Relaxed surfaces of Sc11Ru4 (Fm-3m)

Miller indices refer to the conventional cell with roughly a = 13.4 Å. A slab's termination, or an adsorbate's site, needn't be the most stable one. Unless it was free, the lattice is the bulk crystal's, which may come from another functional.

A (331) slab (32 Ru and 88 Sc atoms), relaxed in r2SCAN with the first 44 atoms held:
120
Lattice="9.43 0 0 4.715 20.5521 0 0 0 27.0113" pbc="T T F"
Sc 4.715 19.202 11.269
Sc 1.772 5.547 11.464
Sc 7.658 5.547 11.464
Sc 4.715 5.009 11.591
Sc 9.43 12.443 11.659
Sc 4.715 13.054 11.951
Sc 2.518 2.593 12.16
Sc 6.912 2.593 12.16
Sc 7.568 14.717 12.234
Sc 11.292 14.717 12.234
Ru 4.715 1.082 12.517
Ru 9.43 1.082 12.517
Ru 7.072 11.358 12.517
Ru 11.787 11.358 12.517
Sc 2.853 7.999 12.799
Sc 6.577 7.999 12.799
Sc 7.233 20.122 12.873
Sc 11.627 20.122 12.873
Sc 9.43 9.661 13.082
Sc 4.715 10.272 13.374
Sc 9.43 17.706 13.442
Sc 6.487 17.169 13.569
Sc 12.373 17.169 13.569
Sc 9.43 3.514 13.764
Sc 9.43 6.638 13.794
Ru 2.357 4.868 14.046
Ru 7.072 4.868 14.046
Ru 4.715 15.144 14.046
Ru 9.43 15.144 14.046
Sc 4.715 3.097 14.298
Sc 4.715 6.222 14.328
Sc 6.487 13.118 14.524
Sc 12.373 13.118 14.524
Sc 9.43 12.581 14.65
Sc 4.715 20.015 14.719
Sc 4.715 0.074 15.011
Sc 7.233 10.165 15.22
Sc 11.627 10.165 15.22
Sc 1.862 1.736 15.294
Sc 7.568 1.736 15.294
Ru 4.715 8.654 15.576
Ru 9.43 8.654 15.576
Ru 7.072 18.93 15.576
Ru 11.787 18.93 15.576
Sc 4.715 9.004 7.314
Sc 2.129 2.263 7.704
Sc 7.301 2.263 7.704
Sc 4.715 12.138 7.682
Sc 9.43 8.831 8.13
Sc 9.43 12.081 8.174
Sc 7.808 18.749 8.184
Sc 11.051 18.749 8.184
Ru 9.43 0.491 8.327
Ru 2.593 10.349 8.266
Ru 6.837 10.349 8.266
Ru 4.715 0.139 8.393
Sc 4.715 4.877 8.458
Sc 4.715 18.222 8.657
Sc 9.43 5.323 8.826
Sc 6.942 15.478 8.917
Sc 11.918 15.478 8.917
Sc 2.842 7.274 9.231
Sc 6.588 7.274 9.231
Ru 4.715 14.045 9.449
Ru 2.434 3.835 9.575
Ru 6.996 3.835 9.575
Ru 9.43 14.043 9.661
Sc 2.045 0.338 9.912
Sc 7.385 0.338 9.912
Sc 4.715 2.179 9.946
Sc 6.88 12.522 9.891
Sc 11.98 12.522 9.891
Sc 9.43 2.52 10.161
Sc 4.715 10.112 10.161
Ru 9.43 7.5 10.503
Sc 9.43 16.549 10.539
Sc 7.701 9.653 10.557
Sc 11.159 9.653 10.557
Ru 6.977 17.846 10.625
Ru 11.883 17.846 10.625
Sc 9.43 19.595 10.727
Ru 4.715 7.564 10.99
Sc 4.715 16.068 11.095
Sc 7.667 15.597 15.933
Sc 11.193 15.597 15.933
Sc 2.188 7.154 15.97
Sc 7.242 7.154 15.97
Sc 4.715 17.191 16.15
Sc 9.43 17.972 16.429
Sc 2.967 4.206 16.541
Sc 6.463 4.206 16.541
Sc 9.43 4.842 16.709
Sc 4.715 10.953 16.675
Sc 4.715 14.159 16.787
Ru 9.43 2.136 17.066
Ru 4.715 2.198 17.077
Ru 6.933 12.303 17.234
Ru 11.927 12.303 17.234
Sc 9.43 13.611 17.28
Sc 9.43 10.727 17.416
Sc 3.004 0.168 17.539
Sc 6.426 0.168 17.539
Sc 4.715 7.028 17.798
Sc 4.715 20.152 17.809
Sc 9.43 7.653 18.087
Ru 9.43 15.99 18.123
Sc 2.733 9.471 18.346
Sc 6.697 9.471 18.346
Sc 6.874 17.621 18.333
Sc 11.986 17.621 18.333
Ru 2.147 5.849 18.398
Ru 7.283 5.849 18.398
Ru 4.715 15.993 18.507
Sc 1.682 2.713 18.783
Sc 7.748 2.713 18.783
Sc 7.015 14.502 18.91
Sc 11.845 14.502 18.91
Sc 4.715 3.988 19.057
Sc 4.715 12.243 19.158
Sc 9.43 5.25 19.807

A (210) slab (32 Ru and 88 Sc atoms), relaxed in r2SCAN with the first 46 atoms held:
120
Lattice="13.336 0 0 -6.668 14.9101 0 0 0 26.6246" pbc="T T F"
Sc 6.668 12.555 11.339
Sc 2.081 2.792 11.585
Sc 11.255 2.792 11.585
Sc 5.115 9.641 11.618
Sc 8.221 9.641 11.618
Sc 5.115 2.084 11.821
Sc 8.221 2.084 11.821
Sc 0 7.769 11.889
Sc -2.081 9.877 12.326
Sc 2.081 9.877 12.326
Ru 0 0 12.516
Sc 2.633 0 12.516
Ru 6.668 0 12.516
Sc 10.703 0 12.516
Ru -3.334 7.455 12.516
Ru 3.334 7.455 12.516
Sc 4.587 5.033 12.706
Sc 8.749 5.033 12.706
Sc 6.668 7.141 13.143
Sc -1.553 12.826 13.211
Sc 1.553 12.826 13.211
Sc -1.553 5.269 13.414
Sc 1.553 5.269 13.414
Sc -4.587 12.118 13.446
Sc 4.587 12.118 13.446
Sc 0 2.355 13.693
Ru 3.334 2.982 14.007
Ru 10.002 2.982 14.007
Ru 0 10.437 14.007
Ru 6.668 10.437 14.007
Sc 6.668 3.609 14.321
Sc 5.115 0.695 14.6
Sc 8.221 0.695 14.6
Sc 4.587 8.756 14.567
Sc 8.749 8.756 14.567
Sc -1.553 8.048 14.803
Sc 1.553 8.048 14.803
Sc 6.668 13.733 14.871
Sc 2.081 0.931 15.308
Sc 11.255 0.931 15.308
Ru 0 5.964 15.498
Sc 4.035 5.964 15.498
Ru 6.668 5.964 15.498
Sc 9.301 5.964 15.498
Ru -3.334 13.419 15.498
Ru 3.334 13.419 15.498
Sc 4.985 8.226 7.438
Sc 8.351 8.226 7.438
Sc 4.435 0.46 7.598
Sc 8.901 0.46 7.598
Sc 6.668 5.673 7.814
Ru 3.609 6.243 8.318
Ru 9.727 6.243 8.318
Sc 0 6.99 8.324
Sc -1.769 11.787 8.428
Sc 1.769 11.787 8.428
Ru 0 13.931 8.369
Sc 1.673 3.437 8.608
Sc 11.663 3.437 8.608
Ru 6.668 13.236 8.679
Sc 5.097 11.104 8.892
Sc 8.239 11.104 8.892
Sc 6.668 1.656 9.213
Sc 4.662 3.994 9.394
Sc 8.674 3.994 9.394
Sc -2.59 8.856 9.444
Sc 2.59 8.856 9.444
Ru 6.668 8.988 9.416
Ru 0 9.115 9.52
Ru 3.501 1.512 9.658
Ru 9.835 1.512 9.658
Sc -4.432 13.931 9.682
Sc 4.432 13.931 9.682
Sc 0 1.014 10.166
Sc 5.084 6.945 10.25
Sc 8.252 6.945 10.25
Sc -2.09 6.037 10.446
Sc 2.09 6.037 10.446
Sc -1.554 14.185 10.457
Sc 1.554 14.185 10.457
Ru 0 4.271 10.566
Sc 0 11.389 10.8
Ru -3.146 11.854 10.86
Ru 3.146 11.854 10.86
Ru 6.668 4.471 11.064
Sc -2.131 10.974 15.571
Sc 2.131 10.974 15.571
Sc 0 13.067 15.863
Sc -1.555 3.96 16.123
Sc 1.555 3.96 16.123
Sc 5.097 11.184 16.319
Sc 8.239 11.184 16.319
Sc 4.455 3.087 16.434
Sc 8.881 3.087 16.434
Ru 6.668 1.486 16.592
Sc 6.668 8.345 16.69
Ru 0 1.471 16.988
Ru -3.425 9.051 17.138
Ru 3.425 9.051 17.138
Sc 0 9.753 17.414
Sc -1.673 6.854 17.578
Sc 1.673 6.854 17.578
Sc -1.815 14.737 17.614
Sc 1.815 14.737 17.614
Sc 6.668 4.55 17.664
Sc -5.053 13.854 17.748
Sc 5.053 13.854 17.748
Ru 2.986 4.644 18.064
Ru 10.35 4.644 18.064
Ru 0 12.333 18.192
Sc 4.651 6.785 18.315
Sc 8.685 6.785 18.315
Ru 6.668 11.718 18.316
Sc -2.434 11.697 18.391
Sc 2.434 11.697 18.391
Sc 1.905 2.137 18.56
Sc 11.431 2.137 18.56
Sc 0 4.598 18.816
Sc 5.04 9.88 19.05
Sc 8.296 9.88 19.05

A (511) slab (32 Ru and 88 Sc atoms), relaxed in r2SCAN with the first 52 atoms held:
120
Lattice="9.43 0 0 -4.715 24.4998 0 0 0 25.3298" pbc="T T F"
Sc -2.943 21.211 10.817
Sc 2.943 21.211 10.817
Sc 2.853 4.56 10.875
Sc 6.577 4.56 10.875
Sc 4.715 23.778 10.995
Sc 4.715 13.16 11.145
Sc 2.197 11.312 11.17
Sc 7.233 11.312 11.17
Sc 0 21.061 11.348
Ru 0 6.352 11.382
Ru 4.715 6.352 11.382
Sc 4.715 16.142 11.415
Ru -2.357 18.602 11.382
Ru 2.357 18.602 11.382
Sc 2.197 1.392 11.593
Sc 7.233 1.392 11.593
Sc 0 24.043 11.618
Sc 0 13.425 11.768
Sc 2.853 8.143 11.888
Sc 6.577 8.143 11.888
Sc -1.772 15.992 11.946
Sc 1.772 15.992 11.946
Sc 0 3.506 12.191
Sc 4.715 2.954 12.583
Ru 0 10.889 12.665
Ru 4.715 10.889 12.665
Sc 4.715 18.824 12.747
Ru -2.357 23.139 12.665
Ru 2.357 23.139 12.665
Sc 0 18.272 13.139
Sc 1.772 5.785 13.384
Sc 7.658 5.785 13.384
Sc 2.853 13.634 13.442
Sc 6.577 13.634 13.442
Sc 0 8.352 13.562
Sc -2.197 20.386 13.737
Sc 2.197 20.386 13.737
Sc 4.715 22.234 13.711
Ru 2.357 3.176 13.948
Ru 7.072 3.176 13.948
Sc 4.715 5.635 13.915
Ru 0 15.426 13.948
Ru 4.715 15.426 13.948
Sc 0 0.717 13.981
Sc 4.715 8.617 14.185
Sc 2.197 10.466 14.16
Sc 7.233 10.466 14.16
Sc 0 22.499 14.335
Sc 2.943 0.566 14.512
Sc 6.487 0.566 14.512
Sc -2.853 17.217 14.455
Sc 2.853 17.217 14.455
Sc -0.024 9.322 7.575
Ru -0.01 17.642 7.897
Sc 4.716 24.27 8.011
Ru 2.515 4.85 8.169
Sc -1.709 20.027 8.172
Sc 1.694 20.026 8.17
Sc 6.526 12.14 8.271
Sc 2.893 12.166 8.271
Sc 2.34 2.259 8.622
Sc 4.727 14.791 8.605
Sc 7.204 2.039 8.654
Sc 4.796 3.993 8.66
Sc -0.01 15.012 8.897
Ru -0.01 21.673 8.92
Sc 4.526 7.014 8.96
Sc 2.413 16.947 9.048
Ru 4.733 21.967 9.029
Ru 2.071 9.74 9.079
Ru 7.322 9.694 9.073
Sc -2.418 16.965 9.055
Sc 0.095 4.326 9.21
Sc 0.001 11.833 9.173
Sc -1.812 23.509 9.208
Sc 1.813 23.503 9.185
Sc 1.623 6.977 9.419
Sc 7.641 6.977 9.356
Sc 4.705 19.007 9.617
Ru 0.033 1.765 9.968
Ru -2.378 14.08 9.996
Ru 2.371 14.089 9.983
Ru 4.841 1.727 10.051
Sc 4.722 9.819 10.088
Sc 0.001 18.389 10.17
Sc -0.022 9.163 10.671
Sc -0.02 12.637 14.646
Sc 4.72 11.966 15.238
Ru 2.295 7.779 15.3
Ru 7.138 7.794 15.288
Ru 4.834 20.091 15.286
Ru 0.031 20.062 15.384
Sc 0.015 3.039 15.499
Sc 4.71 2.771 15.661
Sc 1.623 14.827 15.911
Sc -1.786 14.823 15.974
Sc 0.001 9.989 16.13
Sc 0.097 17.492 16.126
Sc -3.022 22.807 16.137
Sc 3.01 22.797 16.123
Ru 2.077 12.082 16.247
Sc 6.906 4.837 16.25
Sc 2.542 4.866 16.261
Sc -0.003 6.924 16.319
Ru -2.115 12.131 16.253
Ru 4.725 0.017 16.369
Ru -0.007 0.307 16.444
Sc 4.529 14.77 16.371
Sc 4.795 17.814 16.664
Sc 2.342 19.551 16.713
Sc -2.227 19.79 16.685
Sc 4.744 6.991 16.846
Sc 2.87 9.688 17.066
Sc 6.553 9.724 17.07
Ru 2.506 16.964 17.163
Sc -0.014 22.173 17.347
Sc 2.352 1.27 17.376
Sc 7.099 1.278 17.363
Ru 4.727 4.559 17.394
Sc -0.024 12.488 17.75

A (310) slab (40 Ru and 110 Sc atoms), relaxed in r2SCAN with the first 52 atoms held:
150
Lattice="13.336 0 0 0 21.0861 0 0 0 25.2991" pbc="T T F"
Sc 0 10.154 10.835
Sc 4.587 3.694 10.875
Sc 8.749 3.694 10.875
Sc 4.587 17.661 11.144
Sc 8.749 17.661 11.144
Sc 6.668 19.81 11.278
Sc 1.553 7.308 11.523
Sc 11.783 7.308 11.523
Ru 0 2.109 11.667
Ru 6.668 2.109 11.667
Ru 0 12.652 11.667
Sc 2.633 12.652 11.667
Ru 6.668 12.652 11.667
Sc 10.703 12.652 11.667
Sc 1.553 17.995 11.811
Sc 11.783 17.995 11.811
Sc 6.668 5.493 12.056
Sc 4.587 7.642 12.191
Sc 8.749 7.642 12.191
Sc 4.587 0.523 12.46
Sc 8.749 0.523 12.46
Sc 0 15.149 12.5
Sc 5.115 10.687 12.65
Sc 8.221 10.687 12.65
Ru 3.334 5.272 12.722
Ru 10.002 5.272 12.722
Ru 3.334 15.815 12.722
Ru 10.002 15.815 12.722
Sc 1.553 20.942 12.793
Sc 11.783 20.942 12.793
Sc 6.668 16.48 12.943
Sc 2.081 10.02 12.983
Sc 11.255 10.02 12.983
Sc 2.081 2.901 13.252
Sc 11.255 2.901 13.252
Sc 0 5.05 13.387
Sc 5.115 13.634 13.632
Sc 8.221 13.634 13.632
Ru 0 8.434 13.776
Ru 6.668 8.434 13.776
Ru 0 18.977 13.776
Sc 4.035 18.977 13.776
Ru 6.668 18.977 13.776
Sc 9.301 18.977 13.776
Sc 5.115 3.235 13.92
Sc 8.221 3.235 13.92
Sc 0 11.819 14.165
Sc 2.081 13.968 14.299
Sc 11.255 13.968 14.299
Sc 6.668 0.389 14.608
Sc 2.081 6.849 14.568
Sc 11.255 6.849 14.568
Sc 2.352 0.721 7.33
Sc 10.984 0.721 7.33
Sc 1.741 5.061 7.564
Sc 11.595 5.061 7.564
Ru 0 20.922 7.818
Ru 6.668 21.051 7.772
Ru 6.668 10.493 8.029
Sc 4.92 8.731 8.08
Sc 8.416 8.731 8.08
Ru 0 10.434 8.107
Sc 4.737 15.98 8.102
Sc 8.599 15.98 8.102
Sc 6.668 13.51 8.191
Sc 0 2.476 8.51
Sc 6.668 4.278 8.547
Sc 5.086 19.268 8.502
Sc 8.25 19.268 8.502
Sc 1.551 8.241 8.602
Sc 11.785 8.241 8.602
Ru 3.065 3.158 8.673
Ru 10.271 3.158 8.673
Sc 1.806 18.715 8.699
Sc 11.53 18.715 8.699
Ru 3.695 13.695 8.92
Ru 9.641 13.695 8.92
Sc 2.255 11.195 8.961
Sc 11.081 11.195 8.961
Sc 0 13.219 9.248
Sc 5.115 1.133 9.33
Sc 8.221 1.133 9.33
Ru 0 6.21 9.378
Sc 4.037 6.245 9.505
Sc 9.299 6.245 9.505
Ru 6.668 6.503 9.506
Ru 6.668 16.916 9.54
Sc 5.084 11.525 9.787
Sc 8.252 11.525 9.787
Ru 0 17.159 9.898
Sc 2.158 1.302 10.228
Sc 11.178 1.302 10.228
Sc 2.098 15.364 10.222
Sc 11.238 15.364 10.222
Sc 0 20.351 10.282
Sc 1.57 4.377 10.543
Sc 11.766 4.377 10.543
Sc 6.668 8.939 10.452
Ru 3.394 9.339 10.5
Ru 9.942 9.339 10.5
Ru 3.31 20.018 10.639
Ru 10.026 20.018 10.639
Sc 5.08 14.588 10.774
Sc 8.256 14.588 10.774
Sc 1.576 17.033 14.682
Sc 11.76 17.033 14.682
Sc 0 1.627 14.838
Sc 5.123 6.164 14.899
Sc 8.213 6.164 14.899
Ru 3.27 11.579 14.932
Ru 10.066 11.579 14.932
Ru 3.353 1.061 15.027
Ru 9.983 1.061 15.027
Sc 4.515 16.251 15.146
Sc 8.821 16.251 15.146
Sc 6.668 11.486 15.215
Sc 4.615 9.217 15.391
Sc 8.721 9.217 15.391
Ru 6.668 14.413 15.602
Sc 1.622 20.038 15.658
Sc 11.714 20.038 15.658
Ru 0 3.95 15.853
Sc 2.74 4.407 15.923
Sc 10.596 4.407 15.923
Ru 0 14.613 15.935
Ru 6.668 4.212 16.017
Sc 1.545 9.453 15.98
Sc 11.791 9.453 15.98
Sc 6.668 18.025 16.131
Sc 4.529 20.245 16.48
Sc 8.807 20.245 16.48
Ru 2.972 17.958 16.55
Ru 10.364 17.958 16.55
Ru 3.566 7.099 16.707
Ru 9.77 7.099 16.707
Sc 4.638 13.125 16.684
Sc 8.698 13.125 16.684
Sc 5.039 2.29 16.803
Sc 8.297 2.29 16.803
Sc 0 6.127 16.872
Sc 1.541 12.471 16.851
Sc 11.795 12.471 16.851
Sc 1.833 1.893 17.086
Sc 11.503 1.893 17.086
Sc 6.668 7.804 17.161
Sc 0 17.995 17.301
Sc 1.986 15.616 17.371
Sc 11.35 15.616 17.371
Sc 4.988 5.293 17.869
Sc 8.348 5.293 17.869
